Relaxed point defects in AlTaO4 (Cmmm)

Each is one defect in a periodic cell, named by the atoms that it adds and removes. Nearby atoms may have rearranged, and its site needn't be the most stable one. Unless it was free, the lattice is the bulk crystal's, which may come from another functional.

O in place of one Al atom (Al12O53Ta13, charge -5), loosely relaxed in r2SCAN:
78
Lattice="-6.4966 6.3797 -2.9873 3.2483 3.1899 -8.9618 -3.2483 -9.5696 0" pbc="T T T"
Ta -3.294 6.447 -10.556
Ta -3.328 0.017 -10.487
O -3.323 -1.958 -10.443
O -3.199 1.971 -10.426
O -3.156 4.431 -10.412
O -6.48 1.307 -10.141
O -3.275 8.241 -10.121
Al -3.288 -3.199 -8.953
Al -0.014 -0.067 -8.958
O -1.924 -0.02 -8.965
Al -3.175 3.226 -8.965
O -1.289 3.172 -8.952
O -1.899 6.328 -8.977
O -1.477 -3.204 -8.942
O 1.868 -0.197 -8.918
Al -6.522 0.01 -8.887
O -4.528 0.025 -8.906
O -5.039 3.254 -8.942
O -4.55 6.305 -8.916
O 1.225 3.375 -8.806
Ta -0.002 -3.274 -7.55
Ta -3.163 0.007 -7.458
O 0.016 1.22 -7.476
O -3.181 1.973 -7.458
Ta -3.164 6.387 -7.53
O -3.343 -4.389 -7.41
O -3.307 -1.951 -7.446
O -6.444 -1.205 -7.412
O -0.052 -1.228 -7.445
O -6.487 1.238 -7.42
O -3.188 4.421 -7.418
Ta -0.031 3.212 -7.34
O -4.52 6.481 -6.068
O -4.543 0.024 -5.978
Al 0.019 -0.022 -6.024
O -5.156 3.112 -6.048
Al -3.263 3.195 -5.965
O -1.971 -6.347 -5.901
O -5.191 -3.175 -5.931
Al -3.284 -3.174 -5.948
O -1.434 -3.141 -5.936
Al -6.478 0.029 -5.95
O -1.94 0.001 -5.928
O -1.36 3.203 -5.901
O -6.072 5.173 -4.912
Ta 0.033 -3.184 -4.685
O -0.002 1.258 -4.595
Ta -6.522 3.197 -4.608
O -3.283 -4.394 -4.467
Ta -6.599 -3.162 -4.488
O -6.444 -1.195 -4.47
O 0.01 -1.198 -4.535
O -6.428 1.24 -4.466
O -3.284 1.977 -4.464
O -3.31 4.438 -4.496
O -3.307 -1.958 -4.449
Ta -3.332 0.006 -4.421
Ta -3.27 -6.338 -4.279
Al 0.027 0.109 -3.171
O -4.683 -6.309 -3.001
O -1.853 -6.317 -2.993
O -5.199 -3.196 -2.987
Al -3.288 -3.202 -2.959
O -1.343 -3.176 -3.017
O -7.775 -3.13 -2.979
O -8.277 0.002 -2.975
O -1.913 -0.029 -3.022
O -5.201 3.249 -3.017
Al -3.294 3.209 -2.98
Al -6.444 0.046 -2.936
O -4.536 -0.001 -2.93
O -3.274 -8.242 -1.828
O -3.277 -4.428 -1.513
O -3.256 -1.974 -1.467
O -3.268 1.952 -1.528
Ta -3.063 -0.005 -1.366
Ta -3.257 -6.451 -1.331
O -0.636 -1.409 -0.978

O in place of one Al atom (Al12O53Ta13, charge -2, atomic moments summing to 0.9 μB), loosely relaxed in r2SCAN:
78
Lattice="-6.4966 6.3797 -2.9873 3.2483 3.1899 -8.9618 -3.2483 -9.5696 0" pbc="T T T"
Ta -3.331 -0.005 -10.467
O -3.277 -1.972 -10.432
O -3.272 1.964 -10.413
O -3.261 4.398 -10.43
Ta -3.254 6.435 -10.441
O -6.485 1.306 -10.152
O -3.244 8.24 -10.116
Al -3.246 -3.202 -8.951
O -1.313 -3.233 -8.961
O -1.924 0.01 -8.97
Al -0.018 -0.045 -8.968
O 1.225 3.242 -8.962
O 1.913 -0.059 -8.95
Al -6.497 0.005 -8.879
O -4.543 0.001 -8.906
Al -3.244 3.218 -8.945
O -1.345 3.201 -8.949
O -5.176 3.253 -8.91
O -4.561 6.302 -8.923
O -1.906 6.293 -8.935
Ta -0.009 -3.266 -7.458
O -3.238 -1.963 -7.469
O -0.025 -1.227 -7.463
Ta -3.181 0.014 -7.475
O 0.016 1.222 -7.487
O -3.242 1.975 -7.454
Ta 0.045 3.196 -7.468
Ta -3.221 6.363 -7.468
O -3.223 -4.396 -7.448
O -6.496 -1.223 -7.413
O -6.492 1.238 -7.409
O -3.259 4.404 -7.416
O -5.16 -3.181 -5.969
Al -3.245 -3.16 -5.975
Al -6.508 -0.02 -5.98
O -4.569 0.011 -5.986
Al 0.008 -0.018 -6.034
Al -3.249 3.193 -5.96
O -1.334 3.228 -5.978
O -4.544 6.412 -5.996
O -1.951 -6.345 -5.944
O -1.326 -3.125 -5.924
O -1.945 0.006 -5.946
O -5.186 3.149 -5.945
O -0.004 1.273 -4.617
Ta -3.287 -6.308 -4.475
O -3.254 -4.364 -4.501
Ta -6.507 -3.171 -4.471
Ta 0.005 -3.169 -4.475
O -3.264 -1.952 -4.464
O -6.505 -1.197 -4.471
O -0.012 -1.187 -4.499
Ta -3.311 0.005 -4.467
O -6.509 1.201 -4.471
O -3.251 1.983 -4.476
O -3.29 4.427 -4.477
Ta -6.517 3.085 -4.448
O -6.526 5.296 -3.631
Al -0.013 0.158 -3.195
O -4.596 -6.29 -3.016
O -1.935 -6.302 -3.025
O -5.17 -3.178 -2.972
Al -3.267 -3.187 -2.962
O -1.326 -3.214 -2.965
O -7.738 -3.15 -2.998
O -8.436 -0.043 -2.984
O -4.604 0.005 -2.981
O -1.97 0.028 -3.016
O -5.174 3.149 -2.989
Al -3.251 3.199 -2.984
Al -6.507 -0.024 -2.916
O 0.013 -1.257 -1.962
O -3.264 -8.243 -1.832
Ta -3.246 -6.434 -1.489
O -3.257 -4.411 -1.511
O -3.225 -1.958 -1.49
Ta -3.235 0.015 -1.458
O -3.236 1.983 -1.511

O in place of one Al atom (Al12O53Ta13, charge -4, atomic moments summing to 0.8 μB), loosely relaxed in r2SCAN:
78
Lattice="-6.4966 6.3797 -2.9873 3.2483 3.1899 -8.9618 -3.2483 -9.5696 0" pbc="T T T"
Ta -3.324 0.013 -10.484
Ta -3.295 6.448 -10.516
O -3.287 -1.964 -10.435
O -3.237 1.973 -10.426
O -3.195 4.417 -10.412
O -6.48 1.308 -10.14
O -3.272 8.242 -10.118
Al -3.265 -3.201 -8.954
O -1.402 -3.226 -8.952
Al -0.012 -0.062 -8.96
O -1.92 -0.009 -8.965
Al -3.2 3.225 -8.961
O -1.301 3.179 -8.963
O -1.889 6.32 -8.969
O 1.873 -0.196 -8.904
Al -6.512 0.003 -8.882
O -4.531 0.016 -8.906
O -5.106 3.251 -8.917
O -4.55 6.304 -8.907
O 1.215 3.377 -8.839
Ta -6.469 3.2 -7.564
Ta -0.004 -3.275 -7.503
O -3.268 -1.955 -7.453
Ta -3.167 0.012 -7.467
O 0.019 1.22 -7.478
O -3.198 1.977 -7.462
Ta -3.156 6.387 -7.518
O -3.307 -4.382 -7.416
O -6.456 -1.205 -7.406
O -0.053 -1.231 -7.444
O -6.5 1.233 -7.416
Ta -0.03 3.209 -7.393
O -3.206 4.418 -7.419
O -4.519 6.474 -6.065
Al -3.266 -3.167 -5.952
O -4.549 0.022 -5.979
Al 0.018 -0.02 -6.021
O -5.16 3.1 -6.019
Al -3.258 3.196 -5.964
O -1.971 -6.344 -5.927
O -5.183 -3.172 -5.933
O -1.375 -3.138 -5.919
Al -6.492 0.023 -5.945
O -1.944 0.009 -5.933
O -1.354 3.215 -5.924
O -6.076 5.164 -4.905
O -0.002 1.259 -4.597
O -3.264 -4.377 -4.479
Ta -6.599 -3.167 -4.487
O -3.289 -1.952 -4.456
O -6.476 -1.194 -4.463
O 0.008 -1.195 -4.529
O -6.465 1.232 -4.454
O -3.27 1.981 -4.464
Ta -6.52 3.202 -4.548
O -3.301 4.433 -4.49
Ta -3.266 -6.329 -4.371
Ta -3.332 0.01 -4.43
Al 0.03 0.105 -3.174
O -4.636 -6.302 -3.019
O -1.896 -6.313 -3.009
O -5.199 -3.185 -2.989
Al -3.29 -3.192 -2.964
O -1.33 -3.168 -2.996
O -7.77 -3.149 -2.976
O -8.359 -0.019 -2.983
O -1.913 -0.027 -3.025
O -5.195 3.236 -2.998
Al -3.276 3.208 -2.98
Al -6.469 0.038 -2.935
O -4.547 0.004 -2.937
O -3.271 -8.246 -1.831
O -3.276 -4.424 -1.521
O -3.254 -1.971 -1.469
O -3.244 1.963 -1.528
Ta -3.257 -6.448 -1.408
Ta -3.082 -0.005 -1.407
O -0.628 -1.4 -0.954

O in place of one Ta atom (Al13O53Ta12, charge -1, atomic moments summing to 1.7 μB), loosely relaxed in r2SCAN:
78
Lattice="-6.4966 6.3797 -2.9873 3.2483 3.1899 -8.9618 -3.2483 -9.5696 0" pbc="T T T"
O -3.295 2.011 -10.472
O -3.245 4.439 -10.498
O -3.301 8.344 -10.489
O -3.419 -1.912 -10.3
Ta -3.228 6.383 -10.331
O -3.747 -0.594 -10.232
O -4.539 -0.271 -9.052
O -1.317 -3.155 -8.962
Al -6.581 -0.022 -9.011
Al 0.087 0.003 -8.972
O -5.155 3.181 -8.98
Al -3.239 3.225 -8.959
O -1.319 3.195 -9.005
O 1.289 3.249 -8.96
Al 3.211 3.207 -8.975
O -1.722 0.029 -8.851
O 1.969 -0.008 -8.946
O -4.547 6.373 -8.929
O -1.925 6.36 -8.913
Al -3.266 -3.246 -8.832
Ta -3.04 0.02 -7.64
O -0.022 -5.16 -7.459
Ta 0.008 -3.186 -7.451
O -6.513 -1.221 -7.51
O -6.443 1.197 -7.538
O -3.265 1.961 -7.498
Ta -0.059 3.162 -7.501
O -3.243 4.406 -7.483
O -3.251 -4.423 -7.414
O -3.209 -1.969 -7.439
O 0.072 -1.229 -7.443
O 0.076 1.232 -7.441
Ta -6.484 3.181 -7.441
Ta -3.265 6.388 -7.276
O -1.968 -6.372 -5.986
O -1.294 -3.188 -5.971
Al -6.47 -0.01 -6.011
O -4.56 -0.01 -6.027
O -1.909 0.012 -5.998
Al 0.037 -0.007 -5.96
O -5.177 3.2 -5.973
Al -3.267 3.214 -5.986
O -1.336 3.176 -5.986
O -4.604 6.384 -5.96
O -5.166 -3.174 -5.929
Al -3.253 -3.179 -5.945
Ta -3.319 -0.025 -4.604
Ta -3.256 -6.364 -4.498
O -3.212 -4.411 -4.488
O -3.196 -1.955 -4.473
O -6.476 -1.2 -4.516
O 0.006 -1.231 -4.495
O -6.487 1.229 -4.52
O -0.002 1.23 -4.488
O -3.259 1.963 -4.525
O -3.24 4.416 -4.48
Ta -6.488 3.217 -4.422
Ta -6.453 -3.16 -4.188
O -7.979 -3.169 -3.139
Al -3.257 3.132 -3.1
O -1.946 -6.381 -3.008
O -4.585 -6.323 -2.983
O -5.063 -3.179 -3.011
Al -3.239 -3.182 -2.966
O -1.289 -3.221 -3.007
O -8.426 -0.021 -2.993
Al -6.487 0.029 -3.048
O -4.561 0.018 -2.992
Al -0.001 0.012 -3.001
O -1.943 0.056 -3.038
O -5.16 3.221 -2.987
Ta -3.187 0.025 -1.581
O -3.318 -8.322 -1.525
Ta -3.248 -6.365 -1.498
O -3.176 -4.403 -1.486
O -3.152 -1.917 -1.492
O -0.09 -1.22 -1.54
O -3.236 2.077 -1.493

O in place of one Ta atom (Al13O53Ta12, charge -3), loosely relaxed in r2SCAN:
78
Lattice="-6.4966 6.3797 -2.9873 3.2483 3.1899 -8.9618 -3.2483 -9.5696 0" pbc="T T T"
O -3.902 2.327 -10.46
O -3.163 4.521 -10.486
O -3.317 8.391 -10.49
Ta -3.286 6.434 -10.34
Al -6.491 -0.003 -8.969
O 1.965 -0.004 -8.951
O -1.37 3.142 -9.014
Al 3.101 3.212 -8.976
O -1.286 -3.198 -8.856
Al 0.034 -0.069 -8.939
O -4.686 -0.036 -8.914
O -1.775 -0.015 -8.859
Al -3.282 3.204 -8.93
O 1.232 3.231 -8.946
O -4.544 6.365 -8.889
O -1.894 6.455 -8.939
Al -3.211 -3.289 -8.793
O -5.16 3.293 -8.688
Ta -3.248 -0.005 -7.798
O -0.063 -5.121 -7.452
Ta 0.542 -3.31 -7.456
O -6.569 -1.224 -7.453
O -3.236 1.964 -7.456
Ta -0.128 3.109 -7.488
O -3.184 4.426 -7.462
O -3.289 -4.462 -7.404
O -3.236 -1.993 -7.444
O 0.175 -1.322 -7.438
O -6.579 1.219 -7.44
O 0.049 1.177 -7.431
Ta -3.192 6.401 -7.269
O -1.948 -6.399 -6.044
Al -3.215 -3.202 -5.965
O -1.243 -3.194 -6.047
Al 0.012 -0.076 -5.965
Al -6.506 -0.006 -5.957
O -4.597 -0.032 -6.007
O -1.908 -0.025 -5.992
O -5.204 3.217 -5.966
Al -3.279 3.191 -6.001
O -5.143 -3.174 -5.908
O -1.321 3.162 -5.946
O -4.574 6.371 -5.922
Ta -3.258 -0.032 -4.671
Ta -3.107 -6.392 -4.477
O -3.146 -4.415 -4.492
Ta -0.207 -3.195 -4.482
O -3.181 -1.984 -4.458
O -6.487 -1.231 -4.485
O -6.452 1.236 -4.492
O 0.025 1.209 -4.497
O -3.297 1.945 -4.52
O -3.274 4.414 -4.488
O -0.066 -1.214 -4.435
Ta -6.402 3.219 -4.43
Ta -6.622 -3.189 -4.178
O -8.443 0.088 -3.254
O -8.127 -3.033 -3.185
O -4.586 -6.372 -3.119
O -5.033 -3.073 -3.051
Al -3.256 3.101 -3.1
Al -3.203 -3.198 -2.95
Al -6.523 0.032 -3.024
O -4.606 -0.031 -2.972
O -1.977 0.049 -3.035
Al -0.021 0.009 -2.996
O -1.96 -6.395 -2.947
O -1.331 -3.204 -2.888
O -5.142 3.267 -2.949
O -6.345 -3.898 -2.018
O -6.28 -5.163 -1.678
O -3.43 -8.315 -1.57
Ta -3.25 -0.018 -1.596
Ta -3.501 -6.37 -1.464
O -3.305 -4.403 -1.528
O -3.174 -1.939 -1.463
O -0.112 -1.209 -1.523
O -3.219 2.054 -1.458

O in place of one Ta atom (Al13O53Ta12, charge -5), loosely relaxed in r2SCAN:
78
Lattice="-6.4966 6.3797 -2.9873 3.2483 3.1899 -8.9618 -3.2483 -9.5696 0" pbc="T T T"
O -2.609 2.344 -10.484
O -3.316 4.549 -10.521
O -3.363 8.37 -10.468
O -3.534 -2.187 -10.373
Ta -3.086 6.43 -10.317
O -2.693 -1.051 -9.839
O -5.159 3.128 -9.059
O 1.262 3.183 -9.119
O -1.315 -3.201 -9.02
Al 0.06 0.024 -8.961
Al -3.272 -3.286 -8.917
Al -6.531 0.014 -8.938
O 1.929 0.046 -8.907
O -4.78 0.135 -8.934
Al -3.178 3.153 -8.909
O -4.524 6.387 -8.939
O -1.619 0.445 -8.766
O -1.948 6.293 -8.797
O -1.279 3.301 -8.748
Ta -3.211 -0.094 -8.012
Ta 0.258 3.183 -7.551
O -0.206 -5.157 -7.492
Ta -0.119 -3.191 -7.47
O -3.232 -2.009 -7.467
O 0.045 -1.235 -7.488
O -3.322 1.965 -7.486
Ta -6.326 3.172 -7.452
O -3.354 4.395 -7.454
O -3.136 -4.404 -7.406
O -6.554 -1.233 -7.45
O -6.548 1.249 -7.417
O 0.215 1.274 -7.361
Ta -3.364 6.378 -7.236
O -1.84 -0.001 -6.102
O -5.2 -3.21 -5.96
Al -3.293 -3.164 -5.97
Al -6.432 -0.028 -5.982
O -4.556 -0.013 -6.037
Al 0.037 0.005 -5.988
Al -3.243 3.16 -6.004
O -1.304 3.217 -6.041
O -1.941 -6.357 -5.852
O -1.266 -3.163 -5.923
O -5.191 3.19 -5.896
O -4.676 6.372 -5.901
Ta -3.134 0.002 -4.738
Ta -3.413 -6.366 -4.517
O -3.231 -4.417 -4.499
O -3.194 -1.966 -4.54
O -6.538 -1.214 -4.498
O 0.024 -1.225 -4.495
O -6.616 1.234 -4.526
O -0.074 1.224 -4.463
O -3.16 2.002 -4.533
O -3.244 4.408 -4.467
Ta -6.652 3.209 -4.437
Ta -6.523 -3.19 -4.126
O -4.607 0.154 -3.299
O -5.036 -3.164 -3.091
O -1.287 -3.169 -3.07
O -5.225 3.192 -3.058
O -1.97 -6.402 -3.036
O -7.974 -3.163 -3.013
Al -3.237 -3.173 -3.034
Al -6.468 0.039 -3.033
O -2.08 -0.014 -3.022
Al -0.157 0.004 -2.975
Al -3.287 3.132 -3.015
O -4.595 -6.328 -2.919
O -8.423 -0.077 -2.94
O -3.158 -1.958 -1.565
Ta -3.756 -0.128 -1.616
O -3.326 -8.323 -1.529
Ta -3.14 -6.372 -1.52
O -3.126 -4.4 -1.486
O -0.105 -1.22 -1.53
O -3.403 1.857 -1.516
Al -0.038 0.013 -0.038

O in place of one Ta atom (Al13O53Ta12, charge -2, atomic moments summing to 0.9 μB), loosely relaxed in r2SCAN:
78
Lattice="-6.4966 6.3797 -2.9873 3.2483 3.1899 -8.9618 -3.2483 -9.5696 0" pbc="T T T"
O -3.673 2.292 -10.459
O -3.316 4.381 -10.459
O -3.317 8.35 -10.477
Ta -3.311 6.431 -10.354
Al -6.482 0.016 -8.967
Al 0.018 -0.037 -8.951
O 1.964 -0.025 -8.956
O -1.359 3.18 -8.999
Al 3.111 3.235 -8.98
O -1.914 6.394 -8.966
O -4.673 0.001 -8.939
O -1.786 0.005 -8.861
O 1.245 3.229 -8.944
O -4.551 6.35 -8.894
Al -3.217 -3.29 -8.797
O -1.277 -3.183 -8.844
Al -3.261 3.214 -8.841
O -5.181 3.242 -8.748
Ta -3.25 -0.007 -7.794
O -0.041 -5.123 -7.453
Ta 0.383 -3.236 -7.46
O -3.26 -1.988 -7.456
O -6.554 -1.225 -7.471
Ta -0.107 3.125 -7.482
O -3.276 -4.454 -7.398
O 0.134 -1.279 -7.439
O -6.589 1.222 -7.444
O 0.059 1.195 -7.434
O -3.232 1.969 -7.436
O -3.207 4.428 -7.434
Ta -3.194 6.406 -7.273
O -1.252 -3.171 -6.058
O -1.931 -6.396 -6.038
Al -3.232 -3.197 -5.964
Al -6.501 -0.008 -5.979
O -4.593 -0.026 -6.015
O -1.907 -0.021 -5.998
Al 0.001 -0.043 -5.958
O -5.209 3.209 -5.984
Al -3.269 3.189 -5.977
O -5.151 -3.187 -5.905
O -1.311 3.177 -5.935
O -4.574 6.378 -5.926
Ta -3.252 -0.032 -4.685
Ta -3.107 -6.385 -4.485
O -3.131 -4.407 -4.487
Ta -0.196 -3.192 -4.475
O -3.19 -1.985 -4.453
O -6.472 -1.236 -4.503
O -6.465 1.237 -4.516
O 0.028 1.214 -4.494
O -3.292 1.946 -4.514
O -3.306 4.407 -4.472
O -0.057 -1.218 -4.441
Ta -6.394 3.223 -4.445
Ta -6.63 -3.2 -4.181
O -8.114 -3 -3.169
O -8.452 0.046 -3.197
O -4.579 -6.365 -3.118
O -5.035 -3.097 -3.054
Al -6.495 0.027 -3.114
Al -3.253 3.089 -3.089
O -4.595 0.005 -2.982
O -1.977 0.039 -3.031
Al -0.022 0.013 -2.999
O -1.963 -6.4 -2.934
Al -3.202 -3.197 -2.946
O -1.325 -3.194 -2.885
O -5.162 3.185 -2.917
O -6.333 -3.894 -2.024
O -6.275 -5.16 -1.686
O -3.436 -8.316 -1.568
Ta -3.25 -0.009 -1.59
Ta -3.477 -6.371 -1.48
O -3.295 -4.404 -1.516
O -3.184 -1.932 -1.461
O -0.086 -1.214 -1.505
O -3.2 2.055 -1.455

O in place of one Ta atom (Al13O53Ta12, charge -4, atomic moments summing to 0.9 μB), loosely relaxed in r2SCAN:
78
Lattice="-6.4966 6.3797 -2.9873 3.2483 3.1899 -8.9618 -3.2483 -9.5696 0" pbc="T T T"
O -3.139 -2.163 -10.516
O -3.907 2.334 -10.457
O -3.154 4.515 -10.49
O -3.297 8.389 -10.486
Ta -3.276 6.43 -10.317
Al 0.036 -0.064 -8.952
Al -6.506 0.001 -8.961
O -1.367 3.128 -9.016
Al 3.149 3.217 -8.982
O -1.274 -3.207 -8.855
O -4.717 0.009 -8.856
O -1.772 0.008 -8.868
O 1.967 -0.007 -8.947
Al -3.283 3.212 -8.928
O 1.253 3.214 -8.948
O -4.556 6.366 -8.89
O -1.91 6.438 -8.927
Al -3.231 -3.254 -8.842
O -5.166 3.296 -8.683
Ta -3.242 0.01 -7.795
Ta 0.539 -3.31 -7.452
O -3.229 -1.98 -7.461
O -6.582 -1.223 -7.455
O -3.237 1.979 -7.452
Ta -0.106 3.125 -7.511
O -3.188 4.43 -7.46
O -0.061 -5.124 -7.449
O -3.28 -4.446 -7.436
O 0.174 -1.316 -7.445
O -6.6 1.229 -7.429
O 0.059 1.186 -7.436
Ta -3.222 6.403 -7.236
O -1.224 -3.203 -6.075
O -1.948 -6.394 -6.044
Al -3.206 -3.189 -5.995
Al 0.015 -0.064 -5.975
Al -6.515 -0.013 -5.954
O -4.595 -0.031 -6.003
O -1.896 0.014 -6.016
O -5.213 3.221 -5.97
Al -3.279 3.202 -5.991
O -1.313 3.175 -5.961
O -5.129 -3.167 -5.914
O -4.591 6.363 -5.93
Ta -3.241 -0.036 -4.685
Ta -3.123 -6.382 -4.477
O -3.143 -4.405 -4.517
Ta -0.224 -3.188 -4.481
O -3.075 -1.967 -4.526
O -6.507 -1.219 -4.508
O -6.454 1.237 -4.495
O 0.023 1.217 -4.504
O -3.289 1.952 -4.518
O -3.264 4.412 -4.473
O -0.072 -1.208 -4.443
Ta -6.41 3.218 -4.428
Ta -6.528 -3.195 -4.091
O -8.444 0.094 -3.254
O -8.089 -2.987 -3.168
O -4.593 -6.367 -3.123
O -4.98 -2.959 -3.12
Al -3.26 3.095 -3.084
O -1.971 -6.383 -2.957
Al -3.233 -3.176 -2.974
O -4.596 -0.055 -2.992
Al -6.524 0.009 -3.043
O -1.966 0.036 -3.044
Al -0.005 0.016 -2.993
O -5.15 3.245 -2.954
O -1.338 -3.197 -2.884
O -6.535 -4.054 -1.845
O -3.428 -8.308 -1.578
Ta -3.245 -0.033 -1.61
Ta -3.502 -6.357 -1.473
O -3.31 -4.402 -1.541
O -0.095 -1.205 -1.518
O -3.224 1.964 -1.459
O -3.155 -1.952 -1.45

Al in place of one O atom (Al14O51Ta13, charge +1), loosely relaxed in r2SCAN:
78
Lattice="-6.4966 6.3797 -2.9873 3.2483 3.1899 -8.9618 -3.2483 -9.5696 0" pbc="T T T"
Al -4.68 -1.262 -10.819
Ta -2.499 0.212 -10.546
O -3.191 1.958 -10.494
O -3.23 4.346 -10.483
Ta -3.323 6.217 -10.5
O -3.182 8.395 -10.542
O -3.067 -1.895 -10.444
O -4.494 -0.12 -9.22
O -1.291 -3.196 -8.957
Al -6.548 0.071 -8.985
O 1.774 0.072 -8.984
O 1.179 3.138 -9.016
O -1.39 3.221 -8.961
Al 2.947 3.3 -9.04
O -4.688 6.413 -8.979
O -1.836 6.478 -9.038
Al -3.185 -3.198 -8.929
Al -0.017 0.019 -8.879
O -5.171 3.192 -8.948
Al -3.294 3.172 -8.909
O -1.87 -0.019 -8.738
Ta -3.237 6.402 -7.656
O -0.019 -5.167 -7.551
Ta -3.457 -0.032 -7.571
O -3.237 -4.413 -7.485
O -3.256 -1.97 -7.461
O -6.458 -1.186 -7.52
O -6.444 1.234 -7.502
O -3.311 1.944 -7.478
Ta -0.096 3.186 -7.463
O -3.234 4.435 -7.488
Ta 0.004 -3.163 -7.379
O 0.005 -1.229 -7.45
O -0.045 1.249 -7.439
Ta -6.497 3.22 -7.309
O -1.974 0.014 -6.059
O -4.587 6.399 -6.063
O -1.939 -6.403 -6.026
O -5.181 -3.178 -5.997
Al -3.237 -3.2 -5.994
O -1.287 -3.211 -5.963
Al -6.485 0.005 -5.984
Al -0.057 0.017 -5.972
O -5.145 3.224 -5.956
Al -3.261 3.186 -5.979
O -4.573 -0.027 -5.931
O -1.328 3.214 -5.948
Ta -6.537 -3.211 -4.637
Ta -3.134 -0.021 -4.552
Ta -3.186 -6.385 -4.469
O -3.162 -4.427 -4.532
O -3.147 -1.967 -4.524
O -6.584 -1.239 -4.468
O -0.063 -1.22 -4.482
O -0.067 1.224 -4.47
O -6.458 1.263 -4.478
O -3.219 1.965 -4.479
O -3.242 4.423 -4.474
O -6.433 5.226 -4.417
Ta -6.463 3.216 -4.29
O -5.013 -3.17 -3.299
Al -3.162 -3.199 -3.079
Al -6.511 -0.015 -3.064
O -4.592 0.017 -3.069
O -4.512 -6.376 -3.003
O -1.909 -6.341 -2.972
Al 0.009 0.011 -2.99
O -8.416 0.055 -2.991
Al -3.111 3.147 -3.05
O -1.328 -3.165 -2.906
O -1.974 -0.049 -2.916
O -4.993 3.488 -2.86
Ta -3.402 0.06 -1.554
O -3.258 -8.319 -1.499
O -3.407 -4.367 -1.515
O -3.614 -2 -1.507
O -3.24 1.996 -1.514
Ta -3.226 -6.333 -1.441

Al in place of one O atom (Al14O51Ta13, charge +3), loosely relaxed in r2SCAN:
78
Lattice="-6.4966 6.3797 -2.9873 3.2483 3.1899 -8.9618 -3.2483 -9.5696 0" pbc="T T T"
O -3.306 1.98 -10.468
O -3.622 4.362 -10.453
Ta -3.359 6.417 -10.475
O -3.224 -1.963 -10.442
Ta -3.236 0.006 -10.449
O -3.241 8.407 -10.447
O -1.359 3.279 -9.137
Al -3.349 -3.149 -8.99
O -1.901 0.007 -8.996
Al 0.028 0.001 -9.04
O 1.942 0.026 -9.008
Al -3.239 3.167 -8.954
O -1.985 6.335 -9.007
Al -6.385 -0.105 -8.863
O -4.528 0.048 -8.931
O -4.595 6.391 -8.94
O -1.19 -3.331 -8.76
O -5.112 3.065 -8.767
O 1.278 3.339 -8.773
Al -1.471 -4.785 -7.467
O -3.253 -4.43 -7.48
Ta 0.594 -2.98 -7.481
O -3.247 -1.982 -7.485
O -6.518 -1.256 -7.45
O 0.023 -1.185 -7.468
O -6.619 1.161 -7.469
O -0.041 1.21 -7.477
O -2.915 2.004 -7.46
Ta -0.5 3.02 -7.453
O -3.18 4.38 -7.453
Ta -3.269 6.331 -7.471
Ta -3.131 -0.028 -7.447
O -1.999 -6.224 -6.178
O -1.222 -3.325 -6.165
O -4.543 0.047 -6.064
O -5.201 3.132 -6.065
O -5.192 -3.227 -5.982
Al -3.315 -3.139 -5.951
Al -6.509 -0.031 -5.957
O -4.563 6.36 -5.975
O -1.936 -0.014 -5.923
Al -0.031 0.001 -5.908
Al -3.284 3.188 -5.929
O -1.361 3.239 -5.797
Ta -3.046 -6.347 -4.475
O -3.146 -4.378 -4.494
Ta -6.49 -3.2 -4.48
Ta -0.19 -3.238 -4.501
O -3.243 -1.96 -4.489
O -0.041 -1.27 -4.507
O -6.382 -1.24 -4.502
Ta -3.382 0.018 -4.462
O -6.415 1.19 -4.478
O 0.067 1.247 -4.509
O -3.321 1.971 -4.469
Ta -6.36 3.129 -4.51
O -3.341 4.406 -4.453
O -6.497 5.118 -4.513
O -8.354 -0.09 -3.183
O -4.531 -6.352 -3.086
O -1.93 0.013 -3.073
Al -6.423 6.266 -3.093
O -7.814 -3.16 -2.977
O -5.178 -3.196 -2.983
Al -3.242 -3.193 -2.969
Al -6.446 -0.04 -3.024
Al 0.005 -0.016 -3.032
Al -3.227 3.193 -2.99
O -1.948 -6.421 -2.89
O -1.304 -3.23 -2.911
O -4.531 0.04 -2.884
O -5.202 3.138 -2.894
O -3.344 -8.402 -1.508
Ta -3.435 -6.421 -1.486
O -3.3 -4.445 -1.474
O -3.188 -1.932 -1.483
Ta -3.043 0.036 -1.487
O -3.114 2.01 -1.478
